Relaxed point defects in S5Se3Be8 (P-4)

Each is one defect in a periodic cell, named by the atoms that it adds and removes. Nearby atoms may have rearranged, and its site needn't be the most stable one. Unless it was free, the lattice is the bulk crystal's, which may come from another functional.

S in place of one Be atom (Be31S21Se12, charge +2), relaxed in r2SCAN:
64
Lattice="-9.9578 0 0 0 -9.9578 0 -4.9789 -4.9789 9.9514" pbc="T T T"
S -9.952 -9.958 0.007
S -9.938 -5.01 0.024
S -4.98 -4.988 0.003
S -7.462 -2.492 0.01
S -2.49 -2.497 0.012
Be -3.681 -8.751 1.199
Be -8.645 -8.742 1.192
Be -6.275 -6.19 1.184
Be -1.276 -6.2 1.193
Be -8.669 -3.762 1.196
Be -3.693 -3.782 1.191
Be -6.267 -1.191 1.181
Be -1.295 -1.203 1.206
S -7.462 -4.966 2.445
S -2.461 -4.978 2.419
Se -4.959 -2.438 2.413
S -7.462 -9.948 2.457
S -2.483 -9.946 2.45
Se -9.949 -7.485 2.475
Se -4.977 -7.458 2.461
Se -9.953 -2.48 2.451
Be -6.243 -3.735 3.628
Be -8.709 -11.112 3.701
Be -3.714 -11.103 3.697
Be -11.224 -8.797 3.72
Be -6.167 -8.838 3.673
Be -3.681 -6.129 3.654
Be -8.759 -6.045 3.658
Be -11.215 -3.8 3.683
S -4.816 -4.745 4.761
Se -7.613 -7.559 4.911
Se -12.417 -12.411 4.953
Se -7.465 -12.437 4.961
S -9.961 -9.957 4.969
S -4.981 -9.966 4.978
Se -2.505 -7.457 4.977
S -9.982 -4.974 4.966
Be -8.862 -3.67 6.135
Be -11.105 -11.204 6.223
Be -6.145 -11.213 6.236
Be -3.775 -8.766 6.186
Be -11.14 -6.229 6.236
Be -3.774 -3.663 6.222
Be -8.876 -8.771 6.312
S -6.15 -6.298 6.317
S -9.951 -12.459 7.495
S -4.973 -12.446 7.486
Se -12.44 -9.971 7.503
Se -7.478 -9.974 7.503
S -9.984 -7.476 7.507
Se -12.468 -4.977 7.478
Se -7.574 -4.936 7.581
S -4.9 -7.645 7.664
Be -11.182 -13.645 8.745
Be -6.108 -13.601 8.799
Be -13.722 -11.265 8.759
Be -8.759 -11.259 8.766
Be -11.174 -8.679 8.775
Be -8.826 -6.358 8.827
Be -13.682 -6.233 8.812
Be -6.247 -8.765 8.856
S -9.958 -14.923 9.94
S -12.441 -12.453 9.947
S -7.461 -12.464 9.945

S in place of one Be atom (Be31S21Se12, charge -2), loosely relaxed in r2SCAN:
64
Lattice="-9.9578 0 0 0 -9.9578 0 -4.9789 -4.9789 9.9514" pbc="T T T"
S -4.977 -9.932 0.014
S -2.437 -7.456 0.04
S -9.944 -4.97 0.016
S -4.947 -4.963 0.005
S -2.576 -2.592 0.01
S -7.449 -2.495 0.026
S -9.188 -8.938 0.107
Be -3.659 -8.741 1.196
Be -6.243 -6.129 1.207
Be -8.657 -3.775 1.215
Be -3.718 -3.809 1.226
Be -1.256 -6.193 1.295
Be -1.436 -1.411 1.337
Be -6.297 -1.151 1.258
S -7.415 -9.976 2.531
S -2.478 -9.958 2.487
Se -4.964 -7.453 2.466
S -7.457 -4.959 2.493
S -2.5 -4.957 2.491
Se -9.946 -2.531 2.533
Se -4.97 -2.491 2.472
Se -9.961 -7.363 2.598
Be -8.645 -11.077 3.712
Be -3.725 -11.113 3.723
Be -6.245 -8.819 3.696
Be -11.164 -8.731 3.721
Be -3.73 -6.129 3.726
Be -6.228 -3.8 3.735
Be -8.74 -6.101 3.777
Be -11.199 -3.833 3.763
Se -12.427 -12.434 4.995
Se -7.462 -12.444 4.994
S -4.962 -9.959 4.954
S -9.937 -9.942 4.986
Se -7.454 -7.455 4.989
Se -2.497 -7.451 4.983
S -4.974 -4.967 4.994
S -9.951 -4.938 5.041
Be -11.082 -11.183 6.242
Be -6.124 -11.184 6.195
Be -8.786 -8.685 6.236
Be -3.807 -8.722 6.174
Be -11.125 -6.208 6.243
Be -3.807 -3.711 6.248
Be -6.161 -6.218 6.253
Be -8.78 -3.719 6.257
S -4.936 -12.346 7.421
S -4.983 -7.562 7.415
S -9.926 -12.433 7.497
Se -7.464 -9.966 7.489
Se -12.407 -9.885 7.451
S -9.944 -7.443 7.503
Se -12.462 -4.996 7.509
Se -7.464 -4.928 7.488
Be -13.661 -11.178 8.72
Be -13.761 -6.413 8.723
Be -11.175 -13.579 8.771
Be -8.715 -11.265 8.778
Be -6.184 -8.694 8.761
Be -11.138 -8.639 8.767
Be -8.737 -6.228 8.752
Be -5.883 -13.516 8.917
S -5.398 -5.608 9.767
S -12.292 -12.215 9.856

S in place of one Be atom (Be31S21Se12, charge -4), loosely relaxed in r2SCAN:
64
Lattice="-9.9578 0 0 0 -9.9578 0 -4.9789 -4.9789 9.9514" pbc="T T T"
S -0.148 -5.321 0.074
S -7.137 -2.308 0.063
Be -8.852 -3.591 0.777
Be -1.299 -1.191 1.125
Be -8.656 -8.712 1.151
Be -3.718 -8.692 1.208
Be -6.276 -6.157 1.21
Be -3.659 -3.781 1.195
Be -6.096 -1.079 1.214
Be -1.415 -6.306 1.252
S -7.516 -4.92 2.334
S -7.471 -9.953 2.402
S -2.484 -9.947 2.405
Se -9.962 -7.511 2.406
S -2.472 -4.958 2.386
Se -9.965 -2.459 2.388
Se -4.924 -2.437 2.404
Se -5.017 -7.449 2.517
Be -11.129 -8.838 3.636
Be -8.731 -6.132 3.613
Be -11.227 -3.836 3.612
Be -6.254 -3.752 3.573
Be -3.697 -11.152 3.667
Be -8.713 -11.116 3.655
Be -6.323 -8.775 3.705
Be -4.375 -6.57 4.58
Se -12.272 -7.51 4.839
Se -7.618 -7.459 4.84
S -4.98 -4.672 4.785
Se -12.396 -12.422 4.945
S -4.973 -10.05 4.851
S -9.951 -9.991 4.943
S -9.956 -4.949 4.916
Se -7.491 -2.463 4.917
Be -3.749 -8.724 6.016
Be -8.797 -8.655 6.124
Be -3.863 -3.702 6.126
Be -11.122 -11.185 6.218
Be -6.125 -11.2 6.168
Be -11.102 -6.236 6.159
Be -8.755 -3.758 6.22
S -4.965 -7.264 6.317
S -9.947 -12.427 7.444
S -4.991 -12.443 7.441
Se -7.452 -9.914 7.437
S -9.933 -7.44 7.443
Se -12.463 -4.968 7.422
Se -7.442 -4.998 7.419
Se -12.455 -9.938 7.483
Be -11.162 -13.623 8.681
Be -6.26 -13.647 8.674
Be -13.781 -11.273 8.734
Be -8.748 -11.227 8.7
Be -11.125 -8.594 8.735
Be -8.724 -6.188 8.678
S -4.551 -7.904 8.926
Be -13.612 -6.175 8.896
Be -6.273 -8.803 8.967
S -9.918 -14.836 9.911
S -4.988 -14.83 9.936
S -7.54 -12.465 9.919
S -12.418 -12.442 9.904
S -9.943 -9.956 9.915
S -7.559 -7.432 9.942

S in place of one Be atom (Be31S21Se12, charge +3, atomic moments summing to 0.7 μB), loosely relaxed in r2SCAN:
64
Lattice="-9.9578 0 0 0 -9.9578 0 -4.9789 -4.9789 9.9514" pbc="T T T"
S -9.949 -9.955 0.023
S -4.98 -9.95 0.003
S -9.94 -5.001 0.01
S -2.495 -2.499 0.022
Be -3.674 -8.759 1.204
Be -8.625 -8.736 1.198
Be -6.274 -6.189 1.177
Be -1.261 -6.201 1.191
Be -8.68 -3.752 1.19
Be -3.694 -3.8 1.184
Be -6.29 -1.189 1.184
Be -1.295 -1.205 1.217
S -7.466 -4.96 2.432
S -2.446 -4.981 2.407
Se -4.955 -2.461 2.418
S -7.459 -9.942 2.475
S -2.478 -9.946 2.455
Se -9.903 -7.486 2.508
Se -4.973 -7.453 2.453
Se -9.951 -2.477 2.454
Be -3.659 -6.143 3.626
Be -6.283 -3.736 3.62
Be -8.714 -11.111 3.704
Be -3.706 -11.108 3.689
Be -11.217 -8.8 3.722
Be -6.13 -8.848 3.658
Be -8.756 -5.996 3.66
Be -11.212 -3.797 3.674
S -4.76 -4.688 4.698
Se -12.414 -12.416 4.948
Se -7.467 -12.437 4.963
S -9.961 -9.957 4.975
S -4.98 -9.979 4.971
Se -7.582 -7.537 4.971
Se -2.502 -7.45 4.968
S -9.99 -4.97 4.968
Be -3.765 -8.776 6.132
Be -8.878 -3.659 6.107
Be -11.105 -11.205 6.227
Be -6.145 -11.22 6.235
Be -11.143 -6.232 6.236
Be -3.761 -3.65 6.242
Be -8.902 -8.792 6.34
S -6.185 -6.337 6.354
S -9.94 -12.476 7.507
S -4.974 -12.447 7.486
Se -12.461 -9.954 7.504
Se -7.48 -9.984 7.499
S -9.995 -7.476 7.511
Se -12.465 -4.975 7.473
S -4.996 -7.599 7.592
Se -7.557 -4.992 7.583
Be -11.182 -13.648 8.756
Be -6.077 -13.595 8.816
Be -13.722 -11.266 8.759
Be -8.756 -11.267 8.777
Be -11.18 -8.68 8.778
Be -13.678 -6.184 8.82
Be -6.288 -8.783 8.87
Be -8.851 -6.382 8.856
S -7.451 -12.48 9.946
S -12.439 -12.449 9.945
S -9.961 -9.97 9.948
S -12.464 -7.464 9.944

S in place of one Be atom (Be31S21Se12, charge -1, atomic moments summing to 0.7 μB), loosely relaxed in r2SCAN:
64
Lattice="-9.9578 0 0 0 -9.9578 0 -4.9789 -4.9789 9.9514" pbc="T T T"
S -4.978 -9.935 0.019
S -2.471 -7.452 0.028
S -9.948 -4.971 0.004
S -4.935 -4.955 0.001
S -7.445 -2.506 0.029
S -9.222 -8.768 0.326
Be -3.678 -8.742 1.202
Be -1.302 -6.159 1.235
Be -6.212 -6.116 1.219
Be -8.659 -3.778 1.212
Be -3.703 -3.789 1.212
Be -1.417 -1.391 1.303
Be -6.288 -1.163 1.261
S -7.399 -9.992 2.544
S -2.484 -9.971 2.475
Se -4.961 -7.457 2.478
Se -10.004 -7.384 2.54
S -7.45 -4.962 2.486
S -2.498 -4.955 2.479
Se -9.944 -2.523 2.515
Se -4.966 -2.499 2.469
Be -8.636 -11.094 3.715
Be -3.726 -11.132 3.727
Be -11.184 -8.794 3.722
Be -6.227 -8.835 3.71
Be -8.686 -6.126 3.746
Be -3.726 -6.128 3.724
Be -11.201 -3.831 3.749
Be -6.218 -3.804 3.739
Se -12.429 -12.449 4.998
S -9.936 -9.953 4.978
S -4.952 -9.972 4.972
Se -7.452 -7.468 4.984
Se -12.44 -7.448 4.978
S -9.96 -4.975 5.009
S -4.969 -4.974 4.997
Se -7.458 -2.501 4.996
Be -11.09 -11.192 6.236
Be -6.127 -11.202 6.211
Be -8.793 -8.689 6.233
Be -3.801 -8.722 6.182
Be -6.163 -6.213 6.25
Be -8.788 -3.735 6.237
Be -11.127 -6.213 6.264
Be -3.814 -3.719 6.252
Se -12.405 -9.888 7.448
S -4.984 -7.544 7.431
S -9.935 -12.444 7.484
S -4.939 -12.383 7.457
Se -7.468 -9.967 7.482
S -9.947 -7.445 7.506
Se -7.478 -4.934 7.484
Se -12.477 -4.976 7.559
Be -13.662 -11.17 8.711
Be -6.189 -8.694 8.75
Be -13.729 -6.436 8.717
Be -11.153 -13.576 8.786
Be -8.733 -11.258 8.757
Be -11.135 -8.646 8.767
Be -8.745 -6.229 8.751
Be -5.987 -13.531 8.897
S -5.323 -5.494 9.764
S -12.27 -12.186 9.854
S -7.53 -7.543 9.947

S in place of one Be atom (Be31S21Se12, charge -3, atomic moments summing to 0.6 μB), loosely relaxed in r2SCAN:
64
Lattice="-9.9578 0 0 0 -9.9578 0 -4.9789 -4.9789 9.9514" pbc="T T T"
S -9.962 -9.831 0.016
S -2.568 -2.447 0.003
S -7.158 -2.329 0.043
S -0.105 -5.246 0.064
Be -8.875 -3.519 0.663
Be -1.3 -1.171 1.141
Be -8.662 -8.693 1.183
Be -3.69 -8.693 1.204
Be -6.274 -6.151 1.217
Be -3.652 -3.791 1.195
Be -6.096 -1.109 1.208
Be -1.371 -6.264 1.258
S -7.477 -9.981 2.382
S -2.477 -9.935 2.423
S -2.464 -4.967 2.392
S -7.486 -4.924 2.366
Se -9.954 -2.466 2.352
Se -4.92 -2.456 2.402
Se -9.953 -7.483 2.469
Se -5.008 -7.463 2.51
Be -3.668 -11.185 3.649
Be -8.718 -11.126 3.646
Be -6.284 -8.858 3.637
Be -8.683 -6.082 3.637
Be -11.205 -3.845 3.6
Be -6.243 -3.757 3.598
Be -11.172 -8.809 3.683
Be -4.398 -6.56 4.516
S -4.973 -10.108 4.82
Se -7.56 -7.544 4.824
S -4.947 -4.667 4.809
Se -12.364 -12.428 4.938
S -9.952 -9.975 4.948
Se -12.353 -7.495 4.929
S -9.944 -4.962 4.932
Se -7.503 -2.469 4.924
Be -3.868 -8.783 6.02
Be -3.835 -3.679 6.141
Be -11.111 -11.188 6.221
Be -6.136 -11.223 6.173
Be -8.788 -8.692 6.168
S -5.267 -7.349 6.184
Be -11.102 -6.225 6.192
Be -8.761 -3.754 6.238
S -9.922 -7.447 7.446
Se -12.461 -4.953 7.436
Se -7.44 -4.992 7.431
S -9.947 -12.426 7.462
S -4.981 -12.435 7.45
Se -12.471 -9.947 7.462
Se -7.442 -9.924 7.455
Be -11.161 -13.613 8.709
Be -6.244 -13.643 8.678
Be -13.764 -11.264 8.736
Be -8.742 -11.234 8.72
Be -11.126 -8.615 8.717
S -4.568 -7.819 8.724
Be -8.716 -6.187 8.689
Be -6.271 -8.764 8.96
Be -13.591 -6.117 8.952
S -9.915 -14.844 9.922
S -7.502 -12.451 9.931
S -12.424 -12.432 9.927
S -9.944 -9.957 9.915

Se in place of one Be atom (Be31S20Se13, charge +2), loosely relaxed in r2SCAN:
64
Lattice="-9.9578 0 0 0 -9.9578 0 -4.9789 -4.9789 9.9514" pbc="T T T"
S -7.466 -7.476 0.002
S -2.489 -7.472 0.001
S -9.938 -5.019 0.031
S -4.977 -4.985 0.007
S -7.447 -2.496 0.021
S -2.488 -2.495 0.006
S -9.956 -0.005 0.002
Be -8.654 -8.748 1.188
Be -3.684 -8.749 1.201
Be -6.275 -6.189 1.183
Be -1.283 -6.2 1.194
Be -8.667 -3.766 1.195
Be -3.69 -3.777 1.188
Be -6.265 -1.193 1.183
Be -1.297 -1.204 1.204
S -7.467 -9.96 2.448
S -2.487 -9.947 2.45
S -7.466 -4.971 2.447
S -2.46 -4.973 2.42
Se -9.953 -2.483 2.448
Se -4.958 -2.438 2.418
Se -9.966 -7.489 2.461
Se -4.98 -7.457 2.465
Be -8.776 -6.059 3.645
Be -3.668 -6.138 3.644
Be -6.261 -3.723 3.614
Be -8.714 -11.115 3.7
Be -3.716 -11.1 3.7
Be -11.227 -8.8 3.718
Be -6.177 -8.85 3.663
Be -11.212 -3.8 3.686
S -4.808 -4.734 4.752
Se -7.641 -7.587 4.863
Se -12.416 -12.41 4.954
Se -7.468 -12.437 4.964
S -9.966 -9.962 4.968
S -4.98 -9.962 4.98
Se -2.508 -7.46 4.981
S -9.981 -4.975 4.965
Be -8.873 -3.662 6.146
Be -11.103 -11.206 6.224
Be -6.144 -11.21 6.235
Be -3.76 -8.783 6.204
Be -11.137 -6.229 6.234
Be -3.759 -3.648 6.235
Be -8.879 -8.773 6.305
Se -6.109 -6.258 6.264
S -9.962 -12.449 7.498
S -4.976 -12.447 7.49
Se -12.424 -9.985 7.507
Se -7.474 -9.968 7.5
S -9.98 -7.473 7.505
Se -12.467 -4.98 7.482
Se -7.614 -4.88 7.606
S -4.84 -7.685 7.702
Be -11.184 -13.641 8.748
Be -6.123 -13.593 8.807
Be -13.72 -11.267 8.763
Be -8.761 -11.252 8.764
Be -11.167 -8.68 8.775
Be -8.825 -6.347 8.826
Be -13.67 -6.248 8.826
Be -6.234 -8.767 8.857
S -9.964 -14.921 9.946

Be in place of one S atom (Be33S19Se12, charge +4), loosely relaxed in r2SCAN:
64
Lattice="-9.9578 0 0 0 -9.9578 0 -4.9789 -4.9789 9.9514" pbc="T T T"
S -4.972 -9.955 0.008
S -7.458 -7.454 0.017
S -2.474 -7.446 0.016
S -9.949 -4.971 0.006
S -4.968 -4.965 0.043
S -7.454 -2.48 0.014
S -2.48 -2.482 0.003
Be -3.846 -8.586 1.041
Be -1.261 -1.168 1.007
Be -8.52 -3.915 1.06
Be -8.659 -8.746 1.157
Be -6.264 -6.177 1.213
Be -1.278 -6.159 1.195
Be -3.67 -3.762 1.209
Be -6.232 -1.204 1.181
S -7.422 -9.922 2.425
S -2.48 -9.974 2.485
Se -9.917 -7.457 2.456
Se -4.972 -7.451 2.497
S -7.462 -4.974 2.484
S -2.472 -4.973 2.474
Se -9.944 -2.469 2.454
Se -4.974 -2.489 2.48
Be -8.3 -11.384 3.416
Be -11.505 -8.394 3.42
Be -11.461 -11.405 3.455
Be -6.215 -8.789 3.737
Be -8.701 -6.12 3.739
Be -3.721 -6.112 3.737
Be -11.171 -3.961 3.748
Be -6.221 -3.82 3.736
Be -3.903 -11.082 3.763
Se -12.411 -12.428 5.003
Se -7.471 -12.43 5.021
S -5.002 -9.928 5.02
Se -12.435 -7.455 5.031
Se -7.476 -7.473 4.971
S -9.928 -4.986 5.006
S -4.981 -4.977 4.983
Be -6.132 -6.225 6.249
Be -6.135 -11.181 6.259
Be -3.837 -8.698 6.254
Be -11.091 -6.203 6.256
Be -8.795 -3.744 6.258
Be -3.968 -3.855 6.373
Be -8.495 -8.381 6.58
Be -11.375 -11.489 6.676
S -4.98 -12.422 7.507
Se -7.469 -9.962 7.526
Se -12.437 -9.912 7.531
S -4.971 -7.464 7.501
S -9.962 -7.427 7.549
Se -12.437 -4.969 7.5
Se -7.453 -4.966 7.499
S -9.915 -12.476 7.569
Be -6.196 -13.623 8.749
Be -13.718 -6.283 8.746
Be -11.184 -13.657 8.803
Be -13.729 -11.257 8.786
Be -8.755 -11.206 8.815
Be -11.12 -8.658 8.813
Be -6.155 -8.648 8.767
Be -8.726 -6.225 8.776
S -14.91 -14.907 9.92

Be in place of one S atom (Be33S19Se12, charge -2), loosely relaxed in r2SCAN:
64
Lattice="-9.9578 0 0 0 -9.9578 0 -4.9789 -4.9789 9.9514" pbc="T T T"
S -2.485 -7.462 0.003
S -9.968 -4.934 0.025
S -2.52 -2.552 0.009
S -7.475 -2.482 0.014
S -4.876 -0.068 0.027
S -0.117 -0.084 0.051
Be -6.353 -6.694 0.289
Be -8.697 -8.859 1.161
Be -3.688 -8.75 1.233
Be -1.269 -6.196 1.196
Be -3.744 -3.839 1.171
Be -1.367 -1.253 1.22
Be -6.286 -1.183 1.198
Be -8.665 -3.782 1.253
Se -5.062 -7.464 2.362
S -2.516 -4.997 2.447
S -7.5 -10.01 2.497
S -2.5 -9.957 2.503
Se -9.964 -7.493 2.465
S -7.518 -4.976 2.475
Se -9.994 -2.486 2.496
Se -4.992 -2.518 2.453
Be -8.706 -11.129 3.747
Be -3.75 -11.123 3.72
Be -11.209 -8.758 3.736
Be -6.252 -8.79 3.658
Be -3.806 -6.157 3.658
Be -8.723 -6.113 3.68
Be -6.281 -3.855 3.686
Be -11.242 -3.824 3.724
Se -2.504 -12.442 5.001
S -9.962 -9.943 4.997
S -4.987 -9.939 4.958
Se -7.471 -7.45 4.965
Se -2.518 -7.398 4.986
S -9.985 -4.967 4.996
S -4.98 -4.967 4.988
Se -7.441 -2.493 4.984
Be -6.116 -11.202 6.242
Be -8.798 -8.676 6.228
Be -3.824 -8.671 6.214
Be -6.135 -6.223 6.231
Be -8.761 -3.732 6.205
Be -11.115 -11.194 6.262
Be -11.158 -6.14 6.289
Be -3.837 -3.692 6.292
S -9.856 -12.438 7.432
S -4.961 -12.398 7.542
Se -12.464 -9.898 7.453
Se -7.434 -9.92 7.473
S -9.97 -7.429 7.488
S -4.966 -7.442 7.504
Se -7.454 -4.983 7.497
Se -12.445 -4.831 7.658
Be -8.712 -11.23 8.707
Be -11.18 -8.646 8.722
Be -6.164 -13.636 8.779
Be -6.163 -8.655 8.774
Be -8.72 -6.297 8.77
Be -13.748 -6.228 8.816
Be -10.887 -13.495 8.95
Be -13.603 -11.173 8.907
Be -12.708 -12.905 9.62
S -9.993 -9.997 9.854

Be in place of one S atom (Be33S19Se12, charge -4), loosely relaxed in r2SCAN:
64
Lattice="-9.9578 0 0 0 -9.9578 0 -4.9789 -4.9789 9.9514" pbc="T T T"
S -2.456 -7.524 0.013
S -0.018 -4.995 0.003
S -7.541 -2.456 0.017
S -0.018 -0.012 0.003
S -4.998 -4.989 0.143
Be -6.332 -1.224 1.148
Be -8.687 -8.764 1.223
Be -3.662 -8.758 1.153
Be -6.303 -6.21 1.231
Be -1.311 -6.239 1.166
Be -3.69 -3.77 1.231
Be -8.68 -3.743 1.168
Be -1.304 -1.218 1.225
S -7.448 -9.973 2.409
S -2.539 -9.973 2.412
Se -9.978 -7.453 2.439
Se -9.969 -2.53 2.443
Se -5.007 -2.487 2.448
Se -4.986 -7.496 2.455
S -7.494 -4.986 2.452
S -2.499 -5.001 2.452
Be -8.739 -11.079 3.671
Be -3.711 -11.146 3.703
Be -11.202 -8.865 3.676
Be -6.283 -8.804 3.704
Be -8.706 -6.181 3.711
Be -3.754 -6.145 3.722
Be -11.244 -3.803 3.713
Be -6.24 -3.84 3.719
Be -9.951 -9.959 4.811
Se -2.523 -7.47 4.935
Se -7.465 -2.518 4.937
Se -12.423 -12.419 4.952
S -4.996 -9.975 4.95
Se -7.532 -7.532 4.953
S -9.973 -4.993 4.963
S -4.997 -4.996 4.957
Be -6.151 -11.244 6.203
Be -3.839 -8.696 6.204
Be -11.135 -6.273 6.21
Be -6.205 -6.278 6.172
Be -8.816 -3.712 6.208
Be -3.793 -3.707 6.172
Be -10.652 -10.677 6.688
Be -9.279 -9.247 6.696
S -9.988 -12.516 7.497
S -4.989 -12.487 7.482
Se -12.577 -9.975 7.505
Se -7.362 -9.965 7.506
S -4.999 -7.453 7.482
S -9.961 -7.425 7.512
Se -12.47 -4.992 7.476
Se -7.482 -4.993 7.475
Be -10.733 -9.163 8.335
Be -9.199 -10.793 8.35
Be -11.175 -13.658 8.74
Be -6.215 -13.651 8.78
Be -13.78 -11.264 8.758
Be -6.171 -8.67 8.756
Be -13.737 -6.285 8.784
Be -8.778 -6.271 8.75
S -12.468 -12.462 9.947
S -7.477 -7.479 9.949
S -9.97 -4.986 9.932

Be in place of one S atom (Be33S19Se12, charge +3, atomic moments summing to 0.4 μB), relaxed in r2SCAN:
64
Lattice="-9.9578 0 0 0 -9.9578 0 -4.9789 -4.9789 9.9514" pbc="T T T"
S -4.948 -4.998 0.012
S -2.484 -2.519 0.001
Be -8.658 -8.758 1.182
Be -6.264 -6.218 1.191
Be -1.287 -6.196 1.18
Be -3.678 -3.78 1.216
Be -1.272 -1.215 1.177
Be -3.546 -8.645 1.297
Be -8.766 -3.912 1.275
Be -6.267 -1.219 1.339
S -2.468 -9.98 2.445
Se -9.951 -7.48 2.433
S -7.45 -5.004 2.44
S -2.48 -4.995 2.444
Se -9.945 -2.501 2.426
S -7.471 -9.956 2.468
Se -4.973 -7.487 2.454
Se -4.961 -2.509 2.482
Be -8.687 -11.169 3.685
Be -3.721 -11.112 3.72
Be -11.175 -8.807 3.671
Be -6.201 -8.816 3.712
Be -8.709 -6.168 3.668
Be -3.718 -6.141 3.691
Be -11.217 -3.813 3.67
Be -6.235 -3.835 3.714
S -9.963 -10.006 4.934
S -9.924 -4.961 4.927
S -4.966 -9.964 4.982
Se -12.426 -7.505 4.959
Se -7.467 -7.461 4.961
S -4.979 -5.009 4.969
Se -12.431 -2.497 4.968
Se -7.455 -2.504 4.972
Be -8.527 -9.013 5.92
Be -11.281 -6.033 5.937
Be -3.933 -3.632 6.103
Be -11.102 -11.23 6.232
Be -6.126 -11.221 6.22
Be -3.821 -8.709 6.228
Be -6.133 -6.25 6.237
Be -8.793 -3.72 6.22
S -9.941 -12.451 7.483
S -4.97 -12.462 7.485
Se -7.473 -9.961 7.498
Se -12.418 -9.946 7.472
S -4.976 -7.482 7.483
Se -12.403 -5.004 7.486
Se -7.492 -5.006 7.471
Be -6.182 -13.656 8.738
Be -11.157 -13.546 8.738
Be -13.719 -11.264 8.739
Be -8.749 -11.272 8.74
Be -6.175 -8.664 8.736
Be -13.823 -6.278 8.735
Be -11.111 -6.308 8.726
Be -11.291 -8.886 8.938
Be -8.566 -6.147 8.921
S -12.442 -12.455 9.939
S -7.454 -12.454 9.927
S -4.978 -9.976 9.92
S -12.408 -7.432 9.936
S -10 -5.012 9.945
S -4.972 -4.984 9.933

Be in place of one S atom (Be33S19Se12, charge -1, atomic moments summing to 0.6 μB), loosely relaxed in r2SCAN:
64
Lattice="-9.9578 0 0 0 -9.9578 0 -4.9789 -4.9789 9.9514" pbc="T T T"
S -2.491 -7.466 -0.001
S -0.035 -4.963 0.013
S -7.479 -2.489 0.01
S -2.507 -2.536 0.003
S -4.861 -0.065 0.039
S -0.106 -0.043 0.027
Be -6.127 -6.724 0.611
Be -8.779 -8.742 1.148
Be -3.642 -8.775 1.239
Be -1.304 -6.182 1.199
Be -8.66 -3.81 1.224
Be -3.728 -3.816 1.178
Be -6.288 -1.196 1.196
Be -1.342 -1.244 1.217
S -7.515 -9.956 2.435
Se -4.998 -7.492 2.412
S -7.488 -5.037 2.415
Se -4.993 -2.507 2.448
S -2.478 -9.967 2.513
Se -9.995 -7.463 2.477
S -2.518 -4.985 2.459
Se -9.983 -2.503 2.468
Be -8.727 -11.114 3.7
Be -3.75 -11.125 3.723
Be -6.264 -8.801 3.67
Be -8.714 -6.112 3.681
Be -3.77 -6.135 3.701
Be -6.273 -3.872 3.652
Be -11.237 -3.817 3.725
Be -11.216 -8.761 3.759
Se -7.466 -2.494 4.92
Se -2.506 -12.444 4.998
S -9.971 -9.946 4.993
S -4.993 -9.939 4.954
Se -7.476 -7.453 4.961
Se -12.467 -7.398 5.032
S -9.984 -4.968 4.995
S -4.982 -4.968 4.984
Be -6.17 -11.194 6.187
Be -8.813 -8.675 6.225
Be -3.825 -8.697 6.245
Be -6.133 -6.23 6.225
Be -8.76 -3.726 6.183
Be -11.13 -11.197 6.261
Be -11.14 -6.131 6.321
Be -3.855 -3.682 6.28
S -9.837 -12.42 7.425
S -5.063 -12.414 7.469
Se -12.494 -9.976 7.507
Se -7.443 -9.907 7.46
S -9.988 -7.451 7.507
S -4.96 -7.437 7.509
Se -7.475 -4.995 7.475
Se -12.455 -4.756 7.715
Be -6.21 -13.646 8.747
Be -8.693 -11.212 8.704
Be -11.202 -8.684 8.743
Be -13.824 -11.292 8.828
Be -6.167 -8.651 8.765
Be -8.723 -6.308 8.758
Be -13.746 -6.225 8.812
Be -10.759 -13.456 8.96
Be -12.595 -12.845 9.563
S -9.965 -10.002 9.885

Be in place of one S atom (Be33S19Se12, charge -3, atomic moments summing to 0.6 μB), loosely relaxed in r2SCAN:
64
Lattice="-9.9578 0 0 0 -9.9578 0 -4.9789 -4.9789 9.9514" pbc="T T T"
S -2.461 -7.519 0.012
S -7.534 -2.46 0.017
S -4.998 -4.99 0.18
Be -3.665 -8.751 1.147
Be -6.326 -1.228 1.145
Be -8.681 -8.755 1.178
Be -6.308 -6.216 1.244
Be -1.32 -6.231 1.158
Be -8.673 -3.75 1.159
Be -3.686 -3.764 1.244
Be -1.311 -1.226 1.179
S -7.458 -9.952 2.394
S -2.53 -9.99 2.394
Se -9.958 -7.451 2.416
Se -9.992 -2.533 2.419
Se -4.984 -7.502 2.458
S -7.497 -4.985 2.458
S -2.494 -5.003 2.458
Se -5.005 -2.48 2.456
Be -8.803 -11.04 3.562
Be -11.14 -8.906 3.568
Be -3.714 -11.149 3.707
Be -6.276 -8.796 3.709
Be -8.7 -6.179 3.718
Be -3.739 -6.161 3.716
Be -11.248 -3.807 3.721
Be -6.252 -3.824 3.713
Be -9.957 -9.961 4.897
S -4.996 -9.974 4.95
Se -2.475 -7.515 4.921
Se -7.513 -2.471 4.922
Se -12.417 -12.411 4.954
Se -7.534 -7.536 4.955
S -9.972 -4.993 4.962
S -4.996 -4.994 4.956
Be -6.155 -11.239 6.196
Be -3.835 -8.7 6.197
Be -11.133 -6.27 6.207
Be -6.205 -6.278 6.174
Be -8.819 -3.713 6.205
Be -3.79 -3.705 6.174
Be -10.656 -10.693 6.797
Be -9.281 -9.244 6.803
S -9.973 -12.516 7.517
S -4.995 -12.486 7.469
Se -12.576 -9.966 7.515
Se -7.365 -9.974 7.515
S -4.993 -7.455 7.47
S -9.975 -7.427 7.524
Se -12.469 -4.996 7.468
Se -7.482 -4.987 7.466
Be -9.18 -10.808 8.419
Be -10.76 -9.139 8.411
Be -11.177 -13.666 8.74
Be -13.782 -11.271 8.748
Be -6.166 -8.665 8.748
Be -8.776 -6.27 8.743
Be -6.22 -13.646 8.769
Be -13.733 -6.29 8.773
S -12.461 -12.457 9.933
S -4.995 -9.971 9.95
S -7.484 -7.486 9.933
S -9.973 -4.989 9.935
S -4.996 -4.99 9.934
